Relaxed point defects in MgCa3Cu4N4 (P-4m2)

Each is one defect in a periodic cell, named by the atoms that it adds and removes. Nearby atoms may have rearranged, and its site needn't be the most stable one. Unless it was free, the lattice is the bulk crystal's, which may come from another functional.

N in place of one Mg atom (Ca24Cu32Mg7N33, charge -3), loosely relaxed in r2SCAN:
96
Lattice="7.2757 7.2757 0 -7.2757 7.2757 0 0 0 13.0057" pbc="T T T"
Mg 0.013 7.263 0.005
Mg 0.022 3.633 0.069
Mg 0.151 10.857 0.139
N 3.682 5.455 1.247
N -3.609 5.445 1.301
N 0.034 5.522 1.321
N 0.038 9.006 1.337
N -3.615 9.089 1.306
N 3.686 9.069 1.288
Cu -1.748 1.805 1.401
Cu 1.818 1.831 1.409
Cu -1.792 5.483 1.448
Cu 1.86 5.472 1.443
Cu 1.869 9.036 1.441
Cu -1.794 9.063 1.426
Cu -1.742 12.676 1.424
Cu 1.829 12.705 1.438
N 0.036 2.122 1.596
N 0.058 12.407 1.686
Ca -7.253 7.271 2.924
Ca -3.625 3.624 3.082
Ca -3.646 7.274 3.066
Ca 0.021 7.263 3.101
Ca 3.694 7.259 3.053
Ca -3.621 10.912 3.08
Ca 0.01 3.757 3.167
Ca -0.003 10.759 3.214
Cu -1.808 1.821 4.778
Cu 1.821 1.82 4.792
N -1.834 3.643 4.818
N 1.832 3.642 4.835
Cu -1.839 5.463 4.813
Cu 1.853 5.46 4.81
N -5.47 7.278 4.771
N -1.816 7.277 4.795
N 1.845 7.275 4.791
N 5.496 7.278 4.757
Cu -1.85 9.09 4.836
Cu 1.858 9.09 4.824
N 1.829 10.909 4.844
Cu -1.811 12.733 4.792
Cu 1.815 12.733 4.786
N -1.84 10.909 4.857
Ca -0.007 0.02 6.529
Ca -0.018 3.616 6.523
Ca 3.629 3.649 6.509
Ca -3.632 3.666 6.492
Ca -3.668 7.29 6.482
Ca 0 7.28 6.495
Ca 3.677 7.291 6.469
Ca -0.008 10.957 6.538
Cu 1.796 9.14 8.149
N 3.608 9.14 8.093
N -0.011 1.842 8.219
Cu 1.807 1.83 8.234
Cu 1.802 5.442 8.159
Cu -5.475 5.492 8.215
N -3.648 5.478 8.168
Cu -1.826 5.463 8.172
N -0.011 5.464 8.195
N 3.62 5.463 8.175
Cu 5.445 5.503 8.215
N -3.644 9.119 8.178
Cu -1.826 9.113 8.168
N -0.016 9.1 8.187
Cu 5.435 9.092 8.305
N -0.016 12.736 8.259
Ca 3.431 7.33 9.792
Ca -0.003 3.634 9.939
Ca 3.618 3.66 9.908
Ca -3.516 7.291 9.854
Ca -0.009 7.283 9.915
Ca 3.584 10.958 9.895
Ca -0.008 10.917 9.959
Ca -0.015 0.015 10.162
N 4.987 7.349 11.308
N -5.121 7.276 11.441
Cu 5.205 9.186 11.367
Cu 1.778 5.444 11.568
Cu -1.773 5.457 11.558
Cu -5.422 9.064 11.594
Cu -1.76 9.071 11.586
Cu 1.826 9.093 11.576
N -1.953 10.864 11.577
Cu 1.773 12.77 11.634
N 1.798 3.625 11.731
N -1.743 7.262 11.714
N 1.727 7.265 11.695
N 1.848 10.914 11.74
N -1.752 3.663 11.76
Cu -1.361 12.549 11.923
N 6.042 7.089 12.181
Mg 3.624 7.259 12.94
Mg -3.605 3.631 13
Mg -3.619 7.26 12.951
Mg -3.636 10.9 12.984

N in place of one Mg atom (Ca24Cu32Mg7N33, charge -2, atomic moments summing to 0.7 μB), loosely relaxed in r2SCAN:
96
Lattice="7.2757 7.2757 0 -7.2757 7.2757 0 0 0 13.0057" pbc="T T T"
Mg -3.625 3.646 0.008
Mg 0.011 7.274 0.01
Mg 0.007 3.637 0.067
Mg 0.178 10.863 0.155
N -3.617 5.455 1.302
N 0.028 5.522 1.319
N 3.678 5.462 1.254
N 0.023 9.017 1.339
N -3.633 9.096 1.298
N 3.661 9.076 1.311
Cu -1.779 1.836 1.436
Cu 1.799 1.839 1.398
Cu -1.798 5.485 1.444
Cu 1.853 5.469 1.444
Cu -1.809 9.081 1.421
Cu -1.752 12.66 1.429
Cu 1.822 12.714 1.434
Cu 1.848 9.057 1.484
N 0.009 2.11 1.579
N 0.046 12.418 1.676
Ca -7.256 7.274 2.924
Ca -3.626 3.645 3.099
Ca -3.645 7.281 3.062
Ca 0.013 7.265 3.101
Ca 3.692 7.257 3.075
Ca -3.625 10.907 3.082
Ca 0.012 3.752 3.166
Ca 0 10.771 3.221
Cu -1.805 1.821 4.78
Cu 1.821 1.821 4.793
N -1.825 3.644 4.83
N 1.835 3.643 4.831
Cu -5.455 5.459 4.791
Cu -1.836 5.463 4.816
Cu 1.853 5.461 4.811
N -5.47 7.278 4.752
N -1.817 7.277 4.793
N 1.843 7.275 4.794
N 5.491 7.277 4.761
Cu -1.847 9.09 4.838
Cu 1.859 9.09 4.815
Cu -1.812 12.733 4.798
N -1.837 10.91 4.855
N 1.836 10.909 4.852
Ca -0.001 0.013 6.495
Ca -0.005 3.616 6.515
Ca -3.629 3.652 6.495
Ca 3.633 3.657 6.496
Ca -3.666 7.279 6.467
Ca 0.005 7.281 6.49
Ca 3.671 7.289 6.47
Ca 0.002 10.947 6.532
Cu -1.821 9.112 8.15
N 3.622 9.127 8.138
N -0.005 1.826 8.228
Cu 1.815 1.817 8.201
Cu -5.46 5.482 8.201
N -3.636 5.464 8.168
Cu -1.816 5.45 8.162
N 0 5.456 8.195
Cu 1.814 5.456 8.164
N 3.634 5.473 8.191
Cu 5.456 5.499 8.207
N -3.639 9.115 8.157
N -0.008 9.104 8.193
Cu 1.806 9.119 8.176
N -0.003 12.745 8.247
Cu 5.446 9.088 8.27
Ca -3.491 7.291 9.844
Ca 3.475 7.312 9.831
Ca -0.008 3.635 9.943
Ca 3.581 3.642 9.89
Ca -3.681 3.683 9.906
Ca -0.007 7.281 9.913
Ca -0.016 10.921 9.953
Ca -7.191 7.289 10.066
N -5.104 7.277 11.423
N 4.993 7.348 11.467
Cu 5.193 9.184 11.461
N -2.012 10.86 11.526
Cu 1.768 5.444 11.567
Cu -5.469 5.496 11.619
Cu -1.777 5.464 11.57
Cu -5.43 9.061 11.597
Cu -1.771 9.075 11.588
Cu 1.822 9.101 11.563
N 1.765 3.625 11.731
N -1.766 3.668 11.742
N -1.727 7.267 11.71
N 1.742 7.273 11.686
N 1.837 10.919 11.744
Cu -1.378 12.508 11.917
N 6.173 7.04 12.055
Mg -3.616 7.269 12.948
Mg 3.616 3.622 12.974
Mg 3.5 7.271 12.997

Ca in place of one N atom (Ca25Cu32Mg8N31, charge +1), relaxed in r2SCAN:
96
Lattice="7.2757 7.2757 0 -7.2757 7.2757 0 0 0 13.0057" pbc="T T T"
Mg -3.553 3.609 0.021
Mg 3.569 3.613 0.027
Mg -3.708 7.299 0.027
Mg 3.723 7.304 0.022
Mg 0.003 7.418 0.014
Mg 0.002 10.773 0.013
N -3.629 5.456 1.319
N 3.645 5.457 1.319
N 0.01 9.094 1.344
N 0.009 5.706 1.418
N -3.724 9.094 1.359
Cu -1.862 9.091 1.444
Cu 1.88 9.095 1.433
N 3.744 9.095 1.35
N 0.009 12.483 1.42
Cu -1.823 5.541 1.521
Cu 1.84 5.543 1.529
Cu -1.825 12.651 1.523
Cu 1.841 12.652 1.527
Cu -1.7 1.817 1.81
Cu 1.709 1.814 1.778
Ca -3.635 3.647 3.143
Ca 3.637 3.647 3.144
Ca -3.639 7.261 3.145
Ca 3.641 7.262 3.144
Ca -0.001 3.802 3.163
Ca 0.001 7.366 3.159
Ca 0.001 10.819 3.159
Ca -0.001 14.382 3.165
Cu -1.764 1.814 4.636
Cu 1.762 1.813 4.643
N -1.812 3.638 4.833
N 1.805 3.636 4.835
Cu -1.825 5.462 4.792
Cu 1.819 5.46 4.791
N -5.469 7.268 4.837
N -1.837 7.277 4.846
N 1.829 7.276 4.839
N 5.462 7.267 4.836
Cu -1.839 9.09 4.808
Cu 1.833 9.09 4.825
N -1.834 10.904 4.846
N 1.828 10.903 4.839
Cu -1.82 12.719 4.793
Cu 1.815 12.719 4.792
Ca -0.006 0.019 6.502
Ca -3.616 3.623 6.486
Ca -0.006 3.613 6.499
Ca 3.608 3.618 6.489
Ca -3.668 7.288 6.49
Ca -0.007 7.28 6.521
Ca 3.659 7.283 6.487
Ca -0.007 10.903 6.522
N -0.006 1.817 8.221
N -3.643 5.457 8.153
Cu -1.823 5.457 8.192
N -0.005 5.469 8.195
Cu 1.813 5.454 8.193
N 3.634 5.451 8.154
Cu 5.453 5.452 8.192
N -3.646 9.09 8.171
Cu -1.824 9.09 8.24
N -0.007 9.092 8.248
Cu 1.81 9.094 8.215
N 3.632 9.091 8.158
N -0.005 12.714 8.197
Cu 1.812 12.725 8.191
Cu 1.816 1.816 8.329
Cu 5.446 9.09 8.333
Ca -3.602 7.24 9.836
Ca 3.581 7.247 9.829
Ca -3.6 10.943 9.836
Ca 3.58 10.937 9.828
Ca -0.006 3.685 9.852
Ca -0.005 7.273 9.94
Ca -0.005 10.91 9.941
Ca -0.005 14.499 9.855
Cu 5.039 9.092 11.325
Cu -5.05 9.091 11.363
Cu -5.333 5.453 11.529
Cu -1.937 5.455 11.537
Cu 1.946 5.458 11.527
Cu 5.341 5.458 11.54
Cu -2.019 9.093 11.569
Cu 2.022 9.092 11.579
N -1.675 3.607 11.744
N 1.703 3.609 11.735
N -5.573 7.301 11.737
N -1.834 7.271 11.71
N 1.849 7.269 11.703
N 5.601 7.305 11.747
N -1.833 10.916 11.71
N 1.847 10.916 11.702
Ca -0.023 1.822 12.6
Mg 0.013 4.506 12.79
Mg 0.011 13.69 12.797

Ca in place of one N atom (Ca25Cu32Mg8N31, charge +3), relaxed in r2SCAN:
96
Lattice="7.2757 7.2757 0 -7.2757 7.2757 0 0 0 13.0057" pbc="T T T"
Mg 3.536 3.605 0.045
Mg -3.74 7.307 0.044
Mg -0.007 7.418 0.032
Mg -0.006 10.773 0.032
Mg -3.566 3.622 0.052
Mg 3.709 7.289 0.051
N -3.647 5.461 1.306
N 3.627 5.451 1.307
N -0.006 9.095 1.34
N -0.009 5.713 1.402
N -3.784 9.094 1.363
Cu -1.896 9.096 1.431
Cu 1.884 9.095 1.428
N 3.77 9.094 1.36
N -0.009 12.477 1.404
Cu 1.823 5.544 1.511
Cu -1.842 5.557 1.507
Cu -1.843 12.641 1.508
Cu 1.824 12.648 1.51
Cu -1.64 1.811 1.699
Cu 1.653 1.811 1.814
Ca -3.625 3.638 3.148
Ca 3.65 7.271 3.148
Ca 3.633 3.649 3.152
Ca -0.01 3.832 3.187
Ca -3.642 7.26 3.153
Ca 0 7.369 3.164
Ca 0 10.816 3.163
Ca -0.01 14.35 3.19
Cu 1.754 1.814 4.643
Cu -1.76 1.815 4.683
N -1.806 3.637 4.823
N 1.806 3.635 4.824
Cu -1.829 5.464 4.812
Cu 1.826 5.463 4.798
N -5.467 7.27 4.826
N -1.836 7.277 4.839
N 1.836 7.277 4.83
N 5.467 7.269 4.825
Cu -1.843 9.09 4.822
Cu 1.839 9.09 4.82
N -1.834 10.904 4.839
N 1.834 10.904 4.83
Cu -1.824 12.718 4.812
Cu 1.822 12.718 4.8
Ca 0.005 0.017 6.504
Ca 0.005 3.615 6.502
Ca 3.608 3.615 6.491
Ca -3.668 7.29 6.493
Ca 0 7.284 6.516
Ca 3.661 7.293 6.491
Ca 0 10.898 6.516
Ca 3.661 10.889 6.49
N 0.01 1.817 8.221
N -3.635 5.441 8.164
Cu -1.815 5.45 8.175
N 0.003 5.474 8.197
Cu 1.821 5.465 8.184
N 3.641 5.467 8.164
N -3.636 9.091 8.2
N 0.003 9.092 8.248
Cu 1.821 9.091 8.227
N 3.646 9.091 8.201
Cu -1.814 12.728 8.173
N 0.002 12.708 8.199
Cu 1.819 12.717 8.184
Cu -1.813 1.817 8.327
Cu -1.814 9.092 8.253
Cu -5.446 9.09 8.395
Ca -0.007 3.691 9.825
Ca -3.568 7.208 9.815
Ca 3.604 7.254 9.835
Ca 3.602 10.929 9.835
Ca -3.567 10.976 9.815
Ca -0.008 14.493 9.826
Ca 0.008 7.277 9.915
Ca 0.008 10.907 9.916
Cu -5.088 9.093 11.159
Cu 5.161 9.092 11.384
Cu -5.355 5.46 11.543
Cu -1.94 5.46 11.55
Cu 1.92 5.451 11.54
Cu 5.337 5.452 11.551
Cu -1.957 9.093 11.575
Cu 1.926 9.093 11.586
N -1.704 3.615 11.745
N 1.692 3.598 11.729
N -5.585 7.314 11.73
N -1.87 7.273 11.712
N 1.862 7.268 11.708
N 5.571 7.296 11.745
N -1.869 10.914 11.713
N 1.861 10.918 11.708
Ca 0.145 1.82 12.56
Mg -0.02 4.454 12.831
Mg -0.02 13.739 12.836

Ca in place of one N atom (Ca25Cu32Mg8N31, charge -1), loosely relaxed in r2SCAN:
96
Lattice="7.2757 7.2757 0 -7.2757 7.2757 0 0 0 13.0057" pbc="T T T"
Mg -0.01 3.638 0.017
Mg 3.62 3.632 0.005
Mg -3.663 7.285 0
Mg -0.009 7.293 0.04
Mg 7.269 7.28 0.007
Mg 0 10.9 0.037
N -0.011 1.821 1.344
N -3.644 5.463 1.256
N -0.006 5.481 1.295
N 3.633 5.454 1.261
N -3.649 9.095 1.273
N -0.005 9.096 1.341
N 3.634 9.091 1.264
N -0.006 12.711 1.287
Cu -1.826 5.476 1.43
Cu 1.814 5.466 1.429
Cu -1.824 12.716 1.428
Cu 1.813 12.722 1.429
Cu 1.811 1.826 1.497
Cu -1.829 9.096 1.479
Cu 1.819 9.093 1.475
Cu 5.445 9.088 1.512
Ca -3.668 3.69 3.072
Ca 0.004 3.739 3.082
Ca 3.649 3.669 3.099
Ca -3.617 7.247 3.089
Ca 3.604 7.214 3.083
Ca -0.005 14.452 3.074
Ca -0.006 7.291 3.173
Ca -0.001 10.897 3.172
Cu 4.784 9.089 4.615
Cu -5.372 5.454 4.735
Cu -4.945 9.086 4.678
N -1.676 3.582 4.84
Cu -1.875 5.437 4.769
Cu 1.875 5.43 4.789
Cu 5.421 5.481 4.792
N -5.568 7.302 4.785
N -1.818 7.264 4.831
N 1.809 7.25 4.807
Cu -2.034 9.095 4.796
Cu 2.094 9.083 4.794
N -1.818 10.928 4.818
N 1.81 10.914 4.82
N 1.668 3.577 4.88
N 5.627 7.336 4.894
Ca -0.123 1.819 5.546
Ca 3.617 3.65 6.543
Ca -3.595 3.652 6.539
Ca -3.661 7.259 6.534
Ca 3.682 7.26 6.54
Ca 0.007 7.385 6.517
Ca 0.006 10.803 6.512
Ca 0.099 13.981 6.545
Ca -0.003 4.197 6.579
Cu -5.569 8.915 8.071
Cu -1.698 2.001 8.16
Cu 1.856 9.047 8.242
N -3.685 9.134 8.242
N 0.007 9.098 8.226
N 3.697 9.061 8.232
N -3.626 5.461 8.268
N 3.65 5.46 8.258
Cu -1.843 9.153 8.261
N 0.01 12.548 8.347
Cu -1.814 12.634 8.348
Cu -1.818 5.507 8.376
N 0.016 5.646 8.361
Cu 1.841 5.571 8.362
Cu 1.843 12.686 8.393
Ca -3.59 3.602 9.91
Ca 3.607 3.619 9.911
Ca 0.004 3.688 9.929
Ca -3.676 7.33 9.91
Ca 3.679 7.302 9.911
Ca 0.009 14.521 9.907
Ca 0.003 7.374 9.97
Ca 0.006 10.827 9.969
Cu -1.768 1.824 11.532
Cu 1.819 12.726 11.55
Cu 1.769 1.82 11.56
Cu -1.828 5.471 11.558
Cu 1.824 5.468 11.566
Cu -1.846 9.099 11.592
Cu 1.85 9.094 11.598
Cu -1.813 12.727 11.558
N -1.801 3.645 11.731
N 1.793 3.641 11.722
N -5.486 7.275 11.725
N 5.475 7.279 11.71
N 1.836 10.91 11.746
N -1.844 7.284 11.755
N 1.828 7.281 11.757
N -1.832 10.914 11.76
Mg -3.623 3.634 13.004
Mg 3.656 7.285 12.999

Ca in place of one N atom (Ca25Cu32Mg8N31, charge +2, atomic moments summing to 0.4 μB), relaxed in r2SCAN:
96
Lattice="7.2757 7.2757 0 -7.2757 7.2757 0 0 0 13.0057" pbc="T T T"
Mg -3.55 3.612 0.035
Mg 3.561 3.617 0.038
Mg -3.715 7.295 0.038
Mg 3.727 7.3 0.035
Mg 0.001 7.418 0.022
Mg 0.001 10.772 0.022
N -3.632 5.455 1.318
N 3.642 5.457 1.318
N 0.003 9.095 1.345
N 0.005 5.71 1.413
N -3.765 9.094 1.368
Cu -1.884 9.095 1.436
Cu 1.889 9.095 1.432
N 3.771 9.094 1.369
N 0.005 12.479 1.415
Cu -1.827 5.547 1.515
Cu 1.837 5.55 1.516
Cu -1.829 12.646 1.516
Cu 1.838 12.647 1.518
Cu -1.655 1.815 1.773
Cu 1.656 1.814 1.753
Ca -3.631 3.645 3.146
Ca 3.631 3.645 3.147
Ca -3.644 7.264 3.148
Ca 3.645 7.264 3.147
Ca 0.002 3.827 3.177
Ca 0.002 7.37 3.161
Ca 0.002 10.816 3.161
Ca 0.002 14.357 3.179
Cu -1.755 1.814 4.647
Cu 1.755 1.813 4.656
N -1.808 3.636 4.826
N 1.805 3.635 4.829
Cu -1.826 5.463 4.795
Cu 1.823 5.462 4.8
N -5.47 7.268 4.831
N -1.837 7.277 4.841
N 1.834 7.276 4.838
N 5.466 7.269 4.829
Cu -1.84 9.09 4.812
Cu 1.837 9.09 4.823
N -1.835 10.904 4.841
N 1.832 10.903 4.838
Cu -1.82 12.718 4.796
Cu 1.818 12.718 4.8
Ca -0.005 0.017 6.504
Ca -3.613 3.619 6.488
Ca -0.005 3.614 6.503
Ca 3.609 3.616 6.49
Ca -3.667 7.29 6.49
Ca -0.005 7.282 6.52
Ca 3.662 7.286 6.488
Ca -0.005 10.9 6.52
N -0.003 1.816 8.225
N -3.64 5.457 8.154
Cu -1.821 5.459 8.191
N -0.002 5.471 8.194
Cu 1.816 5.456 8.188
N 3.636 5.451 8.155
N -3.643 9.09 8.18
Cu -1.821 9.09 8.236
Cu 1.814 9.093 8.224
N 3.636 9.091 8.172
Cu -1.82 12.724 8.191
N -0.003 12.71 8.196
Cu 1.815 12.723 8.188
Cu -5.457 9.092 8.329
N -0.003 9.092 8.25
Cu 5.45 9.09 8.337
Ca -0.001 3.69 9.838
Ca -3.596 7.24 9.831
Ca 3.585 7.239 9.824
Ca -3.595 10.943 9.831
Ca 3.585 10.945 9.824
Ca 0 14.493 9.839
Ca -0.001 7.275 9.933
Ca -0.001 10.908 9.934
Cu 5.04 9.093 11.318
Cu -5.056 9.091 11.358
Cu -5.333 5.454 11.54
Cu -1.937 5.456 11.54
Cu 1.944 5.457 11.538
Cu 5.342 5.459 11.542
Cu -1.995 9.095 11.579
Cu 2.003 9.093 11.58
N -1.683 3.606 11.738
N 1.699 3.607 11.735
N -5.577 7.302 11.737
N -1.849 7.272 11.712
N 1.855 7.271 11.708
N 5.594 7.306 11.74
N -1.848 10.917 11.712
N 1.853 10.915 11.708
Ca -0.028 1.82 12.54
Mg 0.009 4.483 12.808
Mg 0.009 13.709 12.812

Ca in place of one Cu atom (Ca25Cu31Mg8N32, charge +1), relaxed in r2SCAN:
96
Lattice="7.2757 7.2757 0 -7.2757 7.2757 0 0 0 13.0057" pbc="T T T"
Mg -0.238 3.733 0.024
Mg -3.406 7.179 0.026
Mg 7.041 7.178 0.026
Mg 0.032 7.272 0.002
Mg 3.602 7.271 0.001
Mg 0.033 10.913 0.002
Mg 3.602 10.914 0.002
Mg -3.401 11.01 0.023
Ca 1.818 1.822 0.525
N -3.634 5.446 1.321
N -0.005 5.462 1.319
N 3.643 5.462 1.32
N 0.045 9.094 1.272
N 3.59 9.091 1.27
N -0.006 12.721 1.32
N -0.13 1.813 1.421
Cu 1.819 5.387 1.444
Cu -5.458 5.518 1.447
N -3.51 9.089 1.421
Cu -1.819 5.454 1.515
Cu -1.728 9.089 1.509
Cu 1.818 9.091 1.48
Cu 5.363 9.091 1.502
Cu -1.819 12.728 1.516
Ca -0.025 0.027 3.131
Ca -0.026 3.603 3.129
Ca -3.611 7.301 3.131
Ca 0.017 7.27 3.125
Ca 3.625 7.27 3.124
Ca -3.611 10.88 3.131
Ca 0.016 10.913 3.125
Ca 3.625 10.913 3.124
N -1.826 3.635 4.824
N 1.817 3.627 4.791
Cu 1.816 5.447 4.805
Cu -5.456 5.461 4.806
Cu -1.817 5.454 4.803
N -5.455 7.282 4.794
N -1.812 7.274 4.826
N 1.82 7.268 4.816
N 5.448 7.273 4.824
Cu -5.457 9.093 4.81
Cu -1.795 9.093 4.806
Cu 1.818 9.092 4.809
Cu 5.432 9.092 4.81
N -1.811 10.912 4.826
N 1.818 10.916 4.816
Cu -1.818 12.73 4.803
Ca -0.001 0.008 6.506
Ca -0.001 3.624 6.506
Ca -3.639 7.282 6.506
Ca -0.001 7.273 6.508
Ca 3.635 7.272 6.507
Ca -3.64 10.9 6.506
Ca 0 10.911 6.508
Ca 3.636 10.911 6.507
N 0.004 1.817 8.2
Cu 1.819 5.44 8.204
Cu -5.456 5.467 8.204
N -3.638 5.457 8.201
Cu -1.818 5.453 8.207
N 0.001 5.45 8.2
N 3.638 5.452 8.2
N -3.638 9.091 8.198
N 0.002 9.092 8.21
Cu 1.82 9.091 8.208
N 3.639 9.09 8.21
Cu -1.818 12.73 8.206
N 0.001 12.732 8.2
Cu -1.816 9.092 8.272
Cu 5.456 9.091 8.273
Cu -5.455 9.09 8.401
Ca -0.045 3.675 9.893
Ca -3.588 7.231 9.892
Ca 7.23 7.232 9.893
Ca 0.041 7.269 9.901
Ca 3.601 7.268 9.901
Ca 0.04 10.915 9.901
Ca 3.6 10.914 9.901
Ca -3.588 10.952 9.892
Cu -5.455 9.091 10.976
Cu -1.82 5.455 11.506
Cu -1.79 9.093 11.525
Cu 5.428 9.091 11.527
Cu -1.817 12.73 11.505
Cu 1.822 5.387 11.617
Cu -5.461 5.521 11.621
Cu 1.819 9.092 11.588
N -1.893 3.641 11.677
N 1.817 7.24 11.694
N -1.75 7.268 11.678
N 5.385 7.267 11.678
N -1.748 10.917 11.677
N 1.817 10.944 11.693
N 1.818 3.54 11.811
N -5.46 7.368 11.816

Cu in place of one N atom (Ca24Cu33Mg8N31, charge +2), loosely relaxed in r2SCAN:
96
Lattice="7.2757 7.2757 0 -7.2757 7.2757 0 0 0 13.0057" pbc="T T T"
Mg -3.608 3.633 0.03
Mg 3.629 3.644 0.019
Mg -3.646 7.265 0.021
Mg 0 7.35 0.022
Mg 3.666 7.277 0.031
Mg 0 10.836 0.02
Cu -0.085 1.817 0.369
N -3.635 5.454 1.314
N 3.641 5.453 1.313
N -3.658 9.093 1.309
N -0.005 9.094 1.334
N 3.645 9.093 1.319
N 0.003 5.606 1.358
N 0.003 12.581 1.355
Cu 1.807 1.812 1.524
Cu -1.825 5.494 1.496
Cu 1.831 5.496 1.489
Cu -1.835 9.09 1.464
Cu 1.824 9.094 1.469
Cu -1.824 12.691 1.494
Cu 1.83 12.687 1.489
Cu 5.433 9.093 1.696
Ca 0.012 3.757 3.143
Ca -3.628 7.269 3.138
Ca 0.002 7.328 3.149
Ca 3.608 7.25 3.147
Ca -3.627 10.917 3.137
Ca 0.002 10.859 3.148
Ca 3.608 10.935 3.148
Ca 0.012 14.426 3.144
Cu -1.778 1.818 4.607
Cu 1.783 1.819 4.687
N -1.819 3.635 4.808
N 1.815 3.639 4.807
Cu -1.816 5.459 4.763
Cu 1.814 5.46 4.8
N -5.458 7.274 4.808
N -1.83 7.274 4.831
N 1.825 7.276 4.838
N 5.455 7.276 4.809
Cu -1.827 9.093 4.809
Cu 1.821 9.095 4.828
N -1.829 10.913 4.832
N 1.823 10.913 4.837
Cu -1.813 12.728 4.765
Cu 1.812 12.728 4.8
Ca -3.624 3.635 6.508
Ca -0.005 3.632 6.492
Ca 3.624 3.638 6.506
Ca -3.649 7.273 6.506
Ca -0.005 7.277 6.519
Ca 3.652 7.275 6.509
Ca 7.269 7.279 6.492
Ca -0.003 10.909 6.52
Cu -1.817 1.818 8.223
N 0 1.818 8.186
Cu 1.818 1.817 8.203
Cu -5.455 5.455 8.23
N -3.637 5.455 8.216
Cu -1.819 5.455 8.242
N 0.001 5.453 8.21
Cu 1.82 5.459 8.229
N 3.639 5.456 8.216
N -3.643 9.093 8.203
Cu -1.82 9.094 8.214
N 0 9.094 8.225
Cu 1.821 9.092 8.209
N 3.644 9.092 8.207
Cu -1.819 12.73 8.242
N 0.001 12.732 8.211
Ca 0.013 3.626 9.858
Ca -7.262 7.285 9.86
Ca -3.637 7.291 9.886
Ca 0.009 7.279 9.908
Ca 3.639 7.288 9.889
Ca -3.64 10.895 9.887
Ca 0.011 10.908 9.909
Ca 3.639 10.898 9.888
Cu -5.412 5.43 11.541
Cu 5.425 5.433 11.529
Cu -1.846 5.476 11.531
Cu 1.854 5.481 11.541
Cu -1.738 1.816 11.63
Cu -1.835 9.092 11.565
Cu 1.846 9.092 11.575
Cu 1.698 1.818 11.706
N -1.817 3.649 11.69
N 1.836 3.653 11.675
N -5.436 7.259 11.674
N -1.84 7.28 11.718
N 1.85 7.283 11.723
N 5.457 7.26 11.691
N -1.84 10.904 11.715
N 1.849 10.902 11.722
Mg 0.014 4.194 12.836
Mg 0.016 13.993 12.832

Cu in place of one N atom (Ca24Cu33Mg8N31, charge +1, atomic moments summing to 0.6 μB), loosely relaxed in r2SCAN:
96
Lattice="7.2757 7.2757 0 -7.2757 7.2757 0 0 0 13.0057" pbc="T T T"
Mg -3.584 3.604 0.041
Mg 0.02 7.335 0.013
Mg 3.693 7.306 0.042
Mg 0.021 10.85 0.012
Cu -0.347 1.819 0.593
Cu 1.787 1.821 1.28
N 3.655 5.449 1.307
N -3.622 5.459 1.308
N 0.019 5.573 1.336
N -3.663 9.092 1.325
N -0.022 9.094 1.32
N 3.606 9.093 1.309
N 0.02 12.61 1.336
Cu -1.843 9.089 1.435
Cu -1.808 5.475 1.481
Cu 1.842 5.484 1.472
Cu 1.798 9.096 1.478
Cu -1.807 12.707 1.479
Cu 1.842 12.694 1.474
Cu 5.286 9.095 2.068
Ca 0.005 3.709 3.129
Ca -3.656 7.296 3.108
Ca -0.018 7.311 3.133
Ca -3.654 10.889 3.109
Ca -0.019 10.874 3.134
Ca 0.007 14.477 3.128
Ca -3.706 3.707 3.166
Ca 3.57 7.202 3.164
Cu -1.82 1.82 4.607
Cu 1.795 1.817 4.797
N -1.837 3.644 4.847
N 1.807 3.636 4.793
Cu -1.834 5.463 4.77
Cu 1.799 5.454 4.821
Cu 5.445 5.453 4.77
N -5.467 7.274 4.794
N -1.844 7.279 4.813
N 1.797 7.273 4.841
N 5.437 7.271 4.846
Cu -1.838 9.095 4.803
Cu 1.801 9.094 4.823
N -1.842 10.912 4.814
N 1.795 10.913 4.841
Cu 1.799 12.731 4.822
Ca -0.019 3.639 6.488
Ca 3.628 3.647 6.497
Ca -3.647 7.264 6.497
Ca -0.02 7.276 6.513
Ca 3.639 7.281 6.516
Ca 7.255 7.272 6.488
Ca -0.018 10.909 6.513
Ca 3.638 10.905 6.515
Cu -1.813 1.82 8.222
N 0.004 1.818 8.182
Cu -5.451 5.451 8.221
N -3.632 5.453 8.214
Cu -1.814 5.452 8.228
N 0.005 5.455 8.204
Cu 1.826 5.466 8.223
N 3.644 5.458 8.215
Cu -5.453 9.09 8.163
N -3.638 9.092 8.191
Cu -1.817 9.094 8.2
N 0.003 9.093 8.22
Cu 1.823 9.09 8.224
N 3.646 9.092 8.22
Cu -1.814 12.726 8.228
N 0.004 12.729 8.203
Ca -3.609 3.627 9.906
Ca 0.038 3.627 9.854
Ca -7.238 7.284 9.853
Ca -3.623 7.3 9.888
Ca 0.018 7.277 9.909
Ca 3.669 7.283 9.907
Ca -3.624 10.886 9.888
Ca 0.019 10.908 9.908
Cu -5.393 5.419 11.509
Cu 1.882 5.492 11.512
Cu 1.856 9.092 11.549
Cu -1.706 1.819 11.6
N 1.884 3.666 11.613
Cu -1.813 5.468 11.552
N -5.392 7.244 11.613
Cu -1.81 9.095 11.566
Cu -1.805 12.721 11.551
Cu 1.637 1.817 11.743
N -1.774 3.644 11.704
N -1.816 7.279 11.71
N 1.863 7.289 11.723
N 5.503 7.269 11.705
N -1.814 10.91 11.708
N 1.861 10.896 11.72
Mg 0.112 4.102 12.834
Mg 0.113 14.085 12.837
Mg 3.65 3.653 12.998
Mg -3.628 7.255 12.999
